Relaxed point defects in LuAlS3 (Pnma)

Each is one defect in a periodic cell, named by the atoms that it adds and removes. Nearby atoms may have rearranged, and its site needn't be the most stable one. Unless it was free, the lattice is the bulk crystal's, which may come from another functional.

P in place of one S atom (Al12Lu12PS35, charge +1, atomic moments summing to 1.1 μB), loosely relaxed in r2SCAN:
60
Lattice="10.2695 0 0 0 11.3945 0 0 0 12.7156" pbc="T T T"
P 9.302 2.841 1.26
S 9.392 6.567 1.255
S 9.392 10.522 1.255
Lu 1.198 0.886 1.408
Lu 1.188 4.807 1.421
Lu 1.009 8.545 1.474
S 2.875 2.849 1.607
S 2.875 6.705 1.635
S 2.882 10.378 1.631
S 6.221 0.919 2.206
S 6.218 4.779 2.208
S 6.304 8.545 2.178
Al 7.522 6.64 2.546
Al 7.523 10.451 2.546
Al 7.388 2.852 2.597
Al 2.391 2.846 3.816
Al 2.378 6.668 3.845
Al 2.382 10.42 3.84
S 1.134 0.948 4.103
S 1.134 4.743 4.114
S 1.107 8.546 4.179
S 7.968 6.64 4.745
S 7.969 10.449 4.745
S 7.95 2.851 4.771
Lu 6.181 0.94 4.922
Lu 6.178 4.758 4.924
Lu 6.194 8.543 4.898
S 4.233 2.848 5.102
S 4.231 6.65 5.112
S 4.234 10.441 5.109
S 5.991 0.948 7.631
S 5.992 4.749 7.633
S 5.997 8.545 7.613
Lu 4.044 2.85 7.819
Lu 4.042 6.65 7.83
Lu 4.044 10.441 7.827
S 2.278 0.95 7.992
S 2.275 4.745 7.997
S 2.273 8.546 8.013
S 9.107 2.849 8.432
S 9.108 6.652 8.532
S 9.108 10.441 8.532
Al 7.867 0.942 8.863
Al 7.868 4.757 8.864
Al 7.855 8.547 8.883
Al 2.791 0.946 10.179
Al 2.789 4.752 10.184
Al 2.754 8.545 10.209
S 4.018 2.849 10.529
S 4.014 6.654 10.539
S 4.013 10.437 10.535
Lu 9.337 2.849 11.049
S 7.5 1.007 11.096
S 7.5 4.689 11.097
S 7.448 8.546 11.1
Lu 9.217 6.643 11.226
Lu 9.218 10.449 11.226
S 0.926 0.935 11.446
S 0.924 4.76 11.455
S 0.882 8.545 11.482

P in place of one S atom (Al12Lu12PS35, atomic moments summing to 0.5 μB), relaxed in r2SCAN:
60
Lattice="10.2695 0 0 0 11.3945 0 0 0 12.7156" pbc="T T T"
P 9.333 2.822 1.214
S 9.394 6.579 1.258
S 9.399 10.511 1.257
Lu 1.168 0.96 1.452
Lu 1.144 4.727 1.456
Lu 1.045 8.544 1.472
S 2.93 2.85 1.637
S 2.852 6.664 1.624
S 2.867 10.405 1.626
S 6.237 0.924 2.209
S 6.237 4.773 2.21
S 6.31 8.547 2.184
Al 7.528 6.635 2.54
Al 7.532 10.458 2.539
Al 7.464 2.85 2.555
Al 2.411 2.847 3.829
Al 2.393 6.649 3.832
Al 2.401 10.43 3.831
S 1.173 0.942 4.156
S 1.16 4.744 4.161
S 1.138 8.542 4.176
S 7.981 6.641 4.741
S 7.982 10.453 4.741
S 7.931 2.851 4.767
Lu 6.189 0.941 4.901
Lu 6.188 4.757 4.902
Lu 6.218 8.547 4.894
S 4.253 2.849 5.117
S 4.247 6.663 5.107
S 4.252 10.429 5.11
S 5.998 0.945 7.615
S 5.998 4.755 7.614
S 6.009 8.545 7.614
Lu 4.062 2.85 7.826
Lu 4.057 6.647 7.824
Lu 4.06 10.446 7.826
S 2.291 0.949 7.979
S 2.286 4.747 7.982
S 2.287 8.547 7.992
S 9.106 2.851 8.468
S 9.119 6.654 8.531
S 9.12 10.443 8.531
Al 7.875 0.952 8.858
Al 7.874 4.751 8.857
Al 7.872 8.549 8.881
Al 2.747 0.949 10.179
Al 2.746 4.748 10.181
Al 2.735 8.546 10.195
S 3.988 2.849 10.529
S 3.985 6.65 10.53
S 3.986 10.443 10.53
S 7.435 0.96 11.062
S 7.431 4.743 11.059
S 7.44 8.547 11.091
Lu 9.216 2.854 11.17
Lu 9.198 6.635 11.235
Lu 9.202 10.46 11.235
S 0.892 0.951 11.453
S 0.891 4.749 11.457
S 0.869 8.546 11.469
